Relaxed surfaces of ZrIr2Si (Pnma)

Miller indices refer to the conventional cell with roughly a = 7.0 Å, b = 6.8 Å, c = 5.2 Å. A slab's termination, or an adsorbate's site, needn't be the most stable one. Unless it was free, the lattice is the bulk crystal's, which may come from another functional.

A (110) slab (24 Ir, 12 Si and 12 Zr atoms), relaxed in r2SCAN:
48
Lattice="5.2242 0 0 0 9.7609 0 0 0 28.2746" pbc="T T F"
Si 4.514 9.054 7.533
Ir 3.139 1.214 7.736
Ir 4.726 6.704 7.996
Zr 4.508 3.892 8.149
Ir 1.876 5.513 8.215
Zr 1.893 8.395 8.242
Si 1.885 3.134 8.402
Ir 0.506 1.124 8.49
Si 3.271 6.575 9.87
Ir 4.708 8.615 10.006
Zr 3.234 1.341 10.342
Ir 3.104 4.167 10.415
Ir 0.538 3.104 10.526
Zr 0.652 5.974 10.613
Si 0.644 0.69 10.984
Ir 2.093 8.435 10.962
Ir 3.14 6.221 12.346
Si 4.545 4.188 12.381
Ir 4.698 1.782 12.819
Zr 4.574 8.686 12.832
Ir 2.076 0.664 12.98
Zr 1.949 3.551 13.098
Ir 0.508 6.015 13.445
Si 1.941 8.018 13.458
Si 3.283 1.743 14.817
Ir 4.716 3.746 14.829
Zr 3.275 6.21 15.177
Ir 3.148 9.097 15.295
Zr 0.65 1.075 15.443
Ir 0.526 7.979 15.455
Ir 2.084 3.54 15.929
Si 0.679 5.573 15.893
Ir 3.131 1.326 17.313
Si 4.58 9.071 17.291
Zr 4.573 3.787 17.662
Ir 4.686 6.657 17.749
Ir 2.12 5.594 17.86
Zr 1.991 8.42 17.933
Ir 0.516 1.146 18.269
Si 1.953 3.185 18.404
Ir 4.719 8.637 19.785
Si 3.339 6.627 19.873
Zr 3.331 1.366 20.033
Ir 3.349 4.248 20.059
Zr 0.716 5.869 20.126
Ir 0.498 3.056 20.279
Ir 2.085 8.547 20.538
Si 0.71 0.707 20.742

A (101) slab (24 Ir, 12 Si and 12 Zr atoms), relaxed in r2SCAN:
48
Lattice="6.9356 0 0 0 8.6293 0 0 0 26.6447" pbc="T T F"
Zr 5.202 7.215 7.706
Zr 1.734 2.894 7.962
Ir 3.841 0.852 8.073
Ir 6.562 0.852 8.073
Si 1.734 5.692 8.214
Si 5.202 2.649 8.767
Ir 3.737 4.539 8.873
Ir 6.666 4.539 8.873
Si 1.734 0.487 9.16
Ir 0.3 7.194 9.458
Ir 3.168 7.194 9.458
Si 5.202 6.076 10.176
Ir 0.334 2.273 10.379
Ir 3.134 2.273 10.379
Zr 5.202 0.369 10.618
Zr 1.734 4.82 10.863
Zr 5.202 3.735 11.596
Zr 1.734 8.369 11.851
Ir 3.793 6.356 12.134
Ir 6.61 6.356 12.134
Si 1.734 2.513 12.359
Ir 3.794 1.394 12.984
Ir 6.61 1.394 12.984
Si 5.202 8.039 13.238
Si 1.734 6.057 13.406
Ir 0.326 4.073 13.66
Ir 3.142 4.073 13.66
Si 5.202 2.953 14.285
Ir 0.325 7.74 14.511
Ir 3.142 7.74 14.511
Zr 5.202 5.726 14.794
Zr 1.734 1.731 15.049
Zr 5.202 0.647 15.782
Zr 1.734 5.097 16.027
Ir 3.801 3.193 16.265
Ir 6.602 3.193 16.265
Si 1.734 8.02 16.469
Ir 3.768 6.901 17.187
Ir 6.635 6.901 17.187
Si 5.202 4.979 17.485
Ir 0.269 0.928 17.772
Ir 3.199 0.928 17.772
Si 1.734 2.817 17.877
Si 5.202 8.403 18.43
Ir 0.374 4.615 18.572
Ir 3.094 4.615 18.572
Zr 5.202 2.572 18.682
Zr 1.734 6.881 18.939

A (210) slab (32 Ir, 16 Si and 16 Zr atoms), relaxed in r2SCAN:
64
Lattice="5.2242 0 0 0 15.4785 0 0 0 27.8144" pbc="T T F"
Ir 3.072 11.837 7.757
Ir 0.67 11.024 8.038
Zr 4.521 1.263 8.587
Zr 3.354 9.421 8.667
Si 1.896 1.204 8.998
Ir 4.75 6.87 9.035
Ir 3.186 14.497 9.006
Si 0.74 8.947 9.166
Si 4.719 12.653 9.251
Si 3.333 5.013 9.38
Ir 2.123 7.025 9.787
Ir 0.648 14.705 9.781
Zr 2.011 12.129 10.227
Ir 3.152 2.854 10.323
Zr 0.722 4.593 10.351
Ir 4.764 10.519 10.71
Ir 0.56 1.79 10.987
Ir 2.094 9.5 11.168
Zr 3.234 0.156 11.45
Zr 4.629 7.779 11.488
Ir 4.65 13.099 11.726
Ir 3.15 5.247 11.882
Si 0.637 15.132 12.212
Si 2 7.321 12.285
Si 4.516 3.325 12.37
Si 3.315 11.171 12.524
Ir 0.555 5.442 12.933
Ir 2.077 13.244 12.889
Zr 1.922 2.982 13.26
Zr 0.689 10.804 13.399
Ir 4.661 1.271 13.631
Ir 3.185 8.967 13.691
Ir 2.04 0.296 14.123
Ir 0.563 7.992 14.183
Zr 4.535 13.937 14.415
Zr 3.302 6.281 14.555
Ir 4.67 3.821 14.881
Ir 3.147 11.498 14.925
Si 1.909 13.57 15.291
Si 0.708 5.938 15.444
Si 3.224 1.942 15.53
Si 4.587 9.61 15.602
Ir 2.075 4.016 15.932
Ir 0.574 11.643 16.088
Zr 0.595 1.484 16.326
Zr 1.99 9.107 16.364
Ir 3.13 15.241 16.646
Ir 4.665 7.473 16.828
Ir 0.46 14.222 17.104
Zr 4.503 4.67 17.463
Ir 2.072 6.409 17.492
Zr 3.213 12.613 17.587
Ir 3.101 2.238 18.027
Ir 4.576 10.037 18.033
Si 1.891 4.25 18.434
Si 4.484 0.316 18.649
Si 0.505 12.088 18.563
Ir 0.474 2.393 18.78
Si 3.329 8.059 18.816
Ir 2.038 10.244 18.808
Zr 1.871 15.321 19.148
Zr 0.703 8 19.228
Ir 4.555 13.718 19.777
Ir 2.152 12.905 20.057
